Relaxed surfaces of VWSe4 (Pmmn)

Miller indices refer to the conventional cell with roughly a = 3.3 Å, b = 12.8 Å, c = 5.7 Å. A slab's termination, or an adsorbate's site, needn't be the most stable one. Unless it was free, the lattice is the bulk crystal's, which may come from another functional.

A (010) slab (16 Se, 4 V and 4 W atoms), relaxed in r2SCAN+rVV10:
24
Lattice="3.3037 0 0 0 11.5273 0 0 0 24.4918" pbc="T T F"
Se 2.478 2.379 7.393
Se 0.826 5.316 7.366
Se 2.478 8.143 7.393
Se 0.826 11.079 7.366
V 2.478 0.416 9.004
W 0.826 3.415 9.006
V 2.478 6.18 9.004
W 0.826 9.178 9.006
Se 2.478 2.378 10.616
Se 0.826 5.318 10.638
Se 2.478 8.142 10.616
Se 0.826 11.081 10.638
Se 2.478 0.446 13.853
Se 0.826 3.386 13.876
Se 2.478 6.21 13.853
Se 0.826 9.149 13.876
W 2.478 2.349 15.486
V 0.826 5.347 15.488
W 2.478 8.112 15.486
V 0.826 11.111 15.488
Se 2.478 0.448 17.126
Se 0.826 3.384 17.099
Se 2.478 6.212 17.126
Se 0.826 9.148 17.099

A (111) slab (80 Se, 20 V and 20 W atoms, net moment 2 μB), relaxed in r2SCAN+rVV10:
120
Lattice="13.2867 0 0 1.6429 13.274 0 0 0 28.5264" pbc="T T F"
Se 7.335 3.88 7.021
Se 2.465 10.074 7.103
Se 5.811 10.122 7.117
Se 9.112 10.084 7.11
Se 12.458 10.116 7.112
Se 4.049 2.685 7.191
Se 0.827 4.464 7.308
Se 10.872 3.037 7.352
W 8.891 3.115 8.63
V 5.869 3.022 8.709
W 2.253 3.193 8.747
V 12.852 3.128 8.809
W 4.122 9.659 8.891
V 7.445 9.662 8.892
W 10.783 9.661 8.893
V 14.089 9.657 8.895
Se 2.462 7.833 9.475
Se 9.114 7.841 9.473
Se 12.465 7.85 9.472
Se 5.821 7.852 9.458
Se 9.152 1.043 9.827
Se 5.811 1.021 9.895
Se 2.47 1.076 9.908
Se 12.503 1.071 9.869
Se 2.464 11.027 10.225
Se 5.819 11.016 10.215
Se 9.114 11.024 10.227
Se 12.467 11.015 10.222
Se 5.799 4.321 10.646
Se 9.184 4.38 10.62
Se 12.446 4.363 10.719
Se 2.561 4.385 10.785
W 7.507 2.477 11.187
V 10.813 2.471 11.214
W 0.859 2.514 11.28
V 4.177 2.462 11.262
W 2.537 8.994 11.746
V 5.784 9.001 11.701
W 9.192 8.991 11.75
V 12.42 9.002 11.714
Se 4.198 7.204 12.301
Se 7.475 7.222 12.274
Se 10.846 7.202 12.328
Se 14.105 7.227 12.292
Se 0.873 0.465 12.75
Se 4.141 0.45 12.7
Se 7.525 0.459 12.71
Se 10.795 0.463 12.67
Se 4.2 10.357 13.034
Se 7.472 10.351 13.004
Se 14.109 10.355 13.011
Se 10.843 10.357 13.052
Se 7.523 3.61 13.438
Se 10.781 3.631 13.419
Se 0.873 3.628 13.526
Se 4.159 3.628 13.452
V 2.569 1.826 14.027
W 5.823 1.828 13.964
V 9.21 1.821 13.993
W 12.455 1.838 13.979
W 7.547 8.342 14.547
V 4.146 8.354 14.499
V 10.791 8.359 14.533
W 14.179 8.352 14.562
Se 5.842 6.552 15.001
Se 9.221 6.549 15.108
Se 2.556 6.552 15.075
Se 12.479 6.57 15.088
Se 4.158 13.097 15.492
Se 7.536 13.098 15.516
Se 10.802 13.097 15.474
Se 14.172 13.103 15.522
Se 2.574 9.729 15.827
Se 5.842 9.714 15.777
Se 12.477 9.72 15.816
Se 9.206 9.717 15.857
Se 2.517 2.976 16.225
Se 5.897 2.953 16.235
Se 9.156 2.977 16.198
Se 12.527 2.958 16.252
V 0.931 1.179 16.826
W 4.178 1.186 16.78
V 7.581 1.177 16.812
W 10.809 1.188 16.777
W 5.856 7.666 17.246
V 2.538 7.717 17.265
V 9.188 7.708 17.313
W 12.495 7.703 17.339
Se 4.153 5.795 17.741
Se 7.555 5.817 17.807
Se 10.817 5.8 17.907
Se 0.916 5.859 17.88
Se 2.539 12.437 18.312
Se 5.894 12.427 18.302
Se 9.177 12.438 18.304
Se 12.531 12.429 18.299
Se 4.245 9.103 18.618
Se 14.19 9.158 18.631
Se 7.498 9.109 18.658
Se 10.85 9.137 18.699
Se 0.894 2.327 19.068
Se 4.253 2.346 19.051
Se 7.537 2.33 19.054
Se 10.888 2.339 19.053
W 2.593 0.52 19.635
V 5.913 0.522 19.632
W 9.219 0.518 19.633
V 12.556 0.517 19.635
V 7.149 7.051 19.717
W 4.462 6.987 19.779
V 14.133 7.157 19.818
W 11.11 7.065 19.897
Se 5.888 5.715 21.219
Se 9.129 7.142 21.175
Se 2.666 7.494 21.335
Se 0.904 0.057 21.41
Se 4.25 0.106 21.423
Se 7.544 0.064 21.414
Se 10.89 0.096 21.417
Se 12.667 6.299 21.505

A (111) slab (80 Se, 20 V and 20 W atoms, net moment 0.7 μB), relaxed in r2SCAN+rVV10:
120
Lattice="13.2867 0 0 1.6429 13.274 0 0 0 28.5264" pbc="T T F"
Se 7.334 3.885 7.029
Se 2.441 10.102 7.057
Se 9.146 10.101 7.113
Se 12.467 10.106 7.067
Se 4.047 2.677 7.196
Se 5.799 10.084 7.191
Se 0.835 4.467 7.323
Se 10.873 3.05 7.361
W 8.891 3.121 8.636
V 5.865 3.022 8.712
V 12.855 3.131 8.818
W 2.259 3.189 8.759
W 3.979 9.66 8.883
V 7.572 9.665 8.877
W 10.897 9.661 8.892
V 14.075 9.653 8.906
Se 5.814 7.898 9.433
Se 2.441 7.799 9.468
Se 9.162 7.849 9.482
Se 12.478 7.818 9.477
Se 9.15 1.047 9.832
Se 5.81 1.018 9.897
Se 2.468 1.073 9.922
Se 12.503 1.071 9.875
Se 5.812 10.986 10.167
Se 9.162 11.014 10.232
Se 12.481 11.038 10.239
Se 2.442 11.059 10.237
Se 5.795 4.324 10.648
Se 9.183 4.381 10.63
Se 12.449 4.364 10.73
Se 2.56 4.378 10.8
W 7.498 2.478 11.188
V 10.824 2.471 11.223
W 0.852 2.511 11.292
V 4.186 2.459 11.27
W 2.521 8.997 11.729
V 5.783 9.006 11.681
V 12.423 9.002 11.71
W 9.199 8.989 11.761
Se 7.473 7.222 12.249
Se 4.196 7.214 12.283
Se 10.852 7.2 12.332
Se 14.105 7.223 12.295
Se 4.14 0.446 12.706
Se 7.527 0.459 12.708
Se 10.801 0.463 12.68
Se 0.874 0.462 12.766
Se 4.197 10.356 13.014
Se 7.471 10.362 12.982
Se 14.109 10.356 13.015
Se 10.85 10.355 13.057
Se 7.524 3.611 13.438
Se 10.787 3.63 13.429
Se 0.874 3.623 13.541
Se 4.158 3.625 13.459
V 2.569 1.822 14.042
W 5.823 1.826 13.968
V 9.211 1.823 13.99
W 12.457 1.833 14.003
W 7.545 8.347 14.524
V 4.146 8.358 14.485
V 10.79 8.357 14.536
W 14.179 8.353 14.559
Se 5.841 6.556 14.986
Se 9.214 6.55 15.098
Se 2.557 6.554 15.067
Se 12.478 6.568 15.089
Se 4.161 13.097 15.513
Se 7.536 13.098 15.511
Se 10.795 13.098 15.47
Se 14.174 13.092 15.544
Se 2.575 9.734 15.82
Se 5.841 9.717 15.76
Se 9.201 9.717 15.847
Se 12.474 9.72 15.818
Se 2.519 2.966 16.243
Se 5.896 2.956 16.231
Se 9.15 2.98 16.195
Se 12.529 2.958 16.277
V 0.931 1.173 16.846
W 4.194 1.182 16.797
V 7.579 1.178 16.816
W 10.803 1.19 16.765
W 5.863 7.669 17.234
V 2.529 7.721 17.257
V 9.177 7.708 17.304
W 12.504 7.701 17.339
Se 4.155 5.802 17.727
Se 7.552 5.815 17.796
Se 10.818 5.799 17.897
Se 0.92 5.855 17.878
Se 5.916 12.394 18.29
Se 9.164 12.416 18.287
Se 12.483 12.44 18.295
Se 2.546 12.467 18.359
Se 4.246 9.106 18.605
Se 14.192 9.161 18.63
Se 7.498 9.109 18.652
Se 10.851 9.132 18.695
Se 10.839 2.331 19.045
Se 7.524 2.362 19.049
Se 0.901 2.282 19.093
Se 4.274 2.381 19.058
W 2.736 0.519 19.644
V 5.927 0.526 19.621
W 9.104 0.519 19.635
V 12.43 0.514 19.649
V 7.147 7.048 19.708
W 4.456 6.991 19.768
V 14.136 7.157 19.814
W 11.111 7.059 19.89
Se 5.88 5.712 21.203
Se 9.129 7.13 21.165
Se 0.916 0.095 21.335
Se 2.668 7.502 21.331
Se 10.856 0.078 21.414
Se 4.274 0.078 21.47
Se 7.534 0.073 21.459
Se 12.668 6.295 21.498

A (011) slab (48 Se, 12 V and 12 W atoms), relaxed in r2SCAN+rVV10 with the first 28 atoms held:
72
Lattice="3.3037 0 0 0 28.3693 0 0 0 30.0511" pbc="T T F"
Se 2.478 12.253 12.148
Se 2.478 26.437 12.148
Se 0.826 8.958 12.636
Se 0.826 23.142 12.636
W 2.478 0.335 13.22
W 2.478 14.52 13.22
Se 0.826 2.229 13.514
Se 0.826 16.414 13.514
Se 0.826 5.969 13.966
Se 0.826 20.153 13.966
V 2.478 7.814 14.09
V 2.478 21.998 14.09
Se 0.826 13.469 14.824
Se 0.826 27.654 14.824
Se 2.478 10.083 15.227
Se 2.478 24.268 15.227
V 0.826 1.554 15.961
V 0.826 15.739 15.961
Se 2.478 3.399 16.085
Se 2.478 17.584 16.085
Se 2.478 7.139 16.537
Se 2.478 21.323 16.537
W 0.826 9.033 16.831
W 0.826 23.217 16.831
Se 2.478 0.41 17.415
Se 2.478 14.595 17.415
Se 0.826 11.3 17.903
Se 0.826 25.484 17.903
Se 0.826 5.754 7.423
Se 0.826 19.939 7.423
Se 0.826 13.572 8.403
Se 0.826 27.757 8.403
Se 0.826 3.701 8.567
Se 0.826 17.886 8.567
Se 0.826 10.264 9.047
Se 0.826 24.449 9.045
V 2.478 5.427 9.247
V 2.478 19.611 9.248
W 2.478 12.074 9.543
W 2.478 26.259 9.543
Se 2.478 7.688 9.96
Se 2.478 21.872 9.96
Se 2.478 1.298 10.873
V 0.826 13.683 10.904
Se 2.478 15.483 10.873
V 0.826 27.868 10.904
Se 2.478 4.682 11.494
W 0.826 6.613 11.537
Se 2.478 18.867 11.494
W 0.826 20.798 11.537
W 2.478 2.755 18.514
W 2.478 16.939 18.514
Se 0.826 4.686 18.557
Se 0.826 18.87 18.557
V 2.478 9.869 19.147
V 2.478 24.054 19.147
Se 0.826 8.07 19.178
Se 0.826 22.254 19.178
Se 0.826 1.68 20.091
Se 0.826 15.865 20.091
W 0.826 11.478 20.508
W 0.826 25.662 20.508
V 0.826 3.941 20.804
V 0.826 18.126 20.803
Se 2.478 13.288 21.006
Se 2.478 27.473 21.004
Se 2.478 5.666 21.484
Se 2.478 19.851 21.484
Se 2.478 9.98 21.648
Se 2.478 24.165 21.648
Se 2.478 3.614 22.628
Se 2.478 17.798 22.628

A (121) slab (80 Se, 20 V and 20 W atoms, net moment 2 μB), relaxed in r2SCAN+rVV10:
120
Lattice="13.2867 0 0 3.2858 14.172 0 0 0 27.4278" pbc="T T F"
Se 2.445 6.094 6.369
Se 9.081 6.105 6.362
Se 5.712 7.623 6.625
Se 12.368 7.633 6.622
Se 7.395 13.435 7.653
Se 14.044 13.435 7.664
Se 4.104 13.463 7.668
Se 10.743 13.466 7.67
V 4.358 6.122 7.884
V 10.988 6.137 7.867
W 7.185 6.207 7.861
W 13.834 6.21 7.852
Se 4.14 3.91 8.65
Se 10.762 3.923 8.649
Se 7.416 3.934 8.662
Se 14.043 3.929 8.655
V 5.738 12.648 9.318
W 15.719 12.65 9.317
W 9.054 12.651 9.313
V 12.374 12.652 9.315
Se 7.399 10.742 9.513
Se 14.039 10.749 9.518
Se 4.113 10.757 9.509
Se 10.751 10.763 9.508
Se 4.093 7.019 10.028
Se 10.719 7.017 10.022
Se 7.469 7.031 10.082
Se 14.097 7.04 10.077
V 2.512 5.069 10.241
W 12.387 5.104 10.248
W 5.773 5.093 10.271
V 9.128 5.07 10.251
Se 4.114 13.713 10.886
Se 7.399 13.727 10.893
Se 10.75 13.71 10.883
Se 14.04 13.719 10.893
Se 2.442 2.831 11.3
Se 5.81 2.824 11.349
Se 9.078 2.823 11.294
Se 12.451 2.832 11.347
V 4.067 11.437 11.936
V 10.714 11.436 11.941
W 7.476 11.423 11.968
W 14.106 11.417 11.982
Se 12.395 9.575 12.147
Se 2.488 9.553 12.167
Se 5.759 9.576 12.157
Se 9.129 9.553 12.178
Se 2.44 5.794 12.628
Se 9.077 5.808 12.634
Se 5.807 5.784 12.682
Se 12.454 5.778 12.675
W 4.115 3.931 12.838
W 10.73 3.935 12.828
V 7.505 3.918 12.862
V 14.154 3.905 12.885
Se 5.76 12.503 13.479
Se 9.127 12.503 13.511
Se 12.397 12.513 13.475
Se 15.774 12.514 13.503
Se 0.798 1.658 13.924
Se 7.445 1.669 13.916
Se 10.812 1.669 13.948
Se 4.175 1.659 13.953
V 2.419 10.267 14.543
W 5.842 10.237 14.6
W 12.458 10.241 14.59
V 9.068 10.254 14.566
Se 10.766 8.388 14.746
Se 4.119 8.394 14.753
Se 7.495 8.364 14.794
Se 14.133 8.378 14.8
Se 4.178 4.597 15.281
Se 7.444 4.619 15.25
Se 10.814 4.596 15.271
Se 14.084 4.619 15.261
W 2.466 2.755 15.446
V 5.858 2.736 15.487
W 9.096 2.749 15.46
V 12.505 2.735 15.492
Se 4.122 11.34 16.081
Se 7.495 11.349 16.134
Se 10.763 11.348 16.079
Se 14.131 11.341 16.128
Se 9.174 0.445 16.535
Se 2.533 0.453 16.535
Se 5.823 0.462 16.545
Se 12.458 0.459 16.541
W 4.185 9.068 17.18
V 7.445 9.102 17.177
W 10.8 9.079 17.157
V 14.061 9.103 17.187
Se 9.104 7.141 17.346
Se 2.475 7.132 17.351
Se 5.854 7.155 17.406
Se 12.48 7.153 17.4
Se 2.534 3.423 17.909
Se 5.822 3.409 17.919
Se 9.174 3.43 17.915
Se 12.459 3.415 17.919
W 0.854 1.522 18.11
V 4.199 1.52 18.112
W 7.519 1.521 18.115
V 10.835 1.524 18.109
Se 2.529 10.243 18.773
Se 5.81 10.249 18.779
Se 9.156 10.238 18.766
Se 12.433 10.262 18.778
V 12.214 8.05 19.544
W 2.738 7.962 19.576
V 5.584 8.035 19.561
W 9.388 7.965 19.567
Se 2.529 0.737 19.764
Se 5.83 0.706 19.758
Se 9.178 0.737 19.775
Se 12.469 0.709 19.759
Se 4.205 6.539 20.806
Se 10.86 6.549 20.803
Se 7.491 8.067 21.066
Se 14.128 8.078 21.059

A (121) slab (80 Se, 20 V and 20 W atoms, net moment 0.4 μB), relaxed in r2SCAN+rVV10:
120
Lattice="13.2867 0 0 3.2858 14.172 0 0 0 27.4278" pbc="T T F"
Se 2.438 6.097 6.371
Se 9.072 6.098 6.365
Se 5.711 7.621 6.632
Se 12.36 7.597 6.603
Se 4.162 13.47 7.615
Se 7.396 13.462 7.616
Se 10.707 13.465 7.634
Se 14.072 13.394 7.783
V 4.343 6.127 7.883
V 10.982 6.125 7.871
W 7.182 6.204 7.863
W 13.831 6.205 7.861
Se 10.768 3.912 8.645
Se 4.123 3.91 8.654
Se 7.397 3.928 8.666
Se 14.047 3.929 8.665
V 5.806 12.634 9.344
W 8.961 12.649 9.315
W 15.941 12.646 9.316
V 12.193 12.653 9.298
Se 4.165 10.706 9.513
Se 7.397 10.717 9.511
Se 10.704 10.745 9.51
Se 14.068 10.816 9.501
Se 4.08 7.019 10.032
Se 10.723 7.021 10.018
Se 7.455 7.028 10.086
Se 14.099 7.036 10.082
V 9.151 5.067 10.246
V 2.508 5.067 10.258
W 5.742 5.097 10.263
W 12.388 5.098 10.257
Se 14.067 13.679 10.827
Se 4.165 13.735 10.925
Se 7.397 13.743 10.912
Se 10.705 13.713 10.892
Se 2.44 2.822 11.307
Se 9.081 2.825 11.29
Se 12.455 2.829 11.348
Se 5.801 2.827 11.359
V 4.111 11.432 11.938
V 10.703 11.432 11.94
W 7.439 11.425 11.964
W 14.101 11.419 11.967
Se 12.395 9.573 12.127
Se 2.493 9.568 12.16
Se 5.76 9.555 12.164
Se 9.115 9.559 12.182
Se 2.438 5.802 12.643
Se 9.082 5.804 12.624
Se 5.803 5.776 12.685
Se 12.453 5.779 12.675
W 10.739 3.927 12.838
W 4.093 3.924 12.857
V 7.51 3.915 12.866
V 14.156 3.914 12.874
Se 5.76 12.515 13.499
Se 9.116 12.496 13.507
Se 12.397 12.524 13.457
Se 15.778 12.502 13.482
Se 0.795 1.67 13.945
Se 7.456 1.676 13.921
Se 10.812 1.657 13.928
Se 4.175 1.648 13.971
W 5.833 10.245 14.59
W 12.48 10.248 14.571
V 2.417 10.258 14.554
V 9.063 10.257 14.562
Se 10.77 8.396 14.742
Se 4.12 8.393 14.753
Se 7.491 8.368 14.803
Se 14.134 8.37 14.785
Se 7.457 4.613 15.246
Se 4.178 4.599 15.301
Se 10.812 4.617 15.264
Se 14.08 4.604 15.267
V 5.869 2.74 15.488
W 9.134 2.747 15.463
V 12.461 2.74 15.49
W 2.471 2.753 15.461
Se 4.118 11.343 16.079
Se 7.491 11.347 16.137
Se 10.772 11.345 16.069
Se 14.133 11.35 16.121
Se 9.175 0.429 16.516
Se 12.407 0.437 16.503
Se 5.868 0.459 16.536
Se 2.505 0.493 16.601
W 4.184 9.074 17.17
V 7.422 9.105 17.182
W 10.831 9.075 17.165
V 14.064 9.105 17.17
Se 2.473 7.136 17.346
Se 9.117 7.144 17.342
Se 5.85 7.151 17.41
Se 12.493 7.153 17.396
Se 2.504 3.356 17.926
Se 5.868 3.427 17.918
Se 9.175 3.455 17.917
Se 12.407 3.466 17.915
W 0.631 1.526 18.112
V 4.38 1.519 18.129
W 7.611 1.523 18.113
V 10.766 1.538 18.084
Se 2.526 10.243 18.763
Se 9.175 10.244 18.762
Se 5.805 10.26 18.783
Se 12.45 10.262 18.774
V 12.23 8.045 19.545
Se 2.501 0.778 19.645
W 2.742 7.967 19.567
V 5.59 8.047 19.557
W 9.39 7.968 19.564
Se 5.865 0.707 19.794
Se 9.177 0.71 19.812
Se 12.41 0.702 19.813
Se 4.213 6.575 20.824
Se 10.861 6.551 20.796
Se 7.501 8.074 21.062
Se 14.134 8.075 21.057
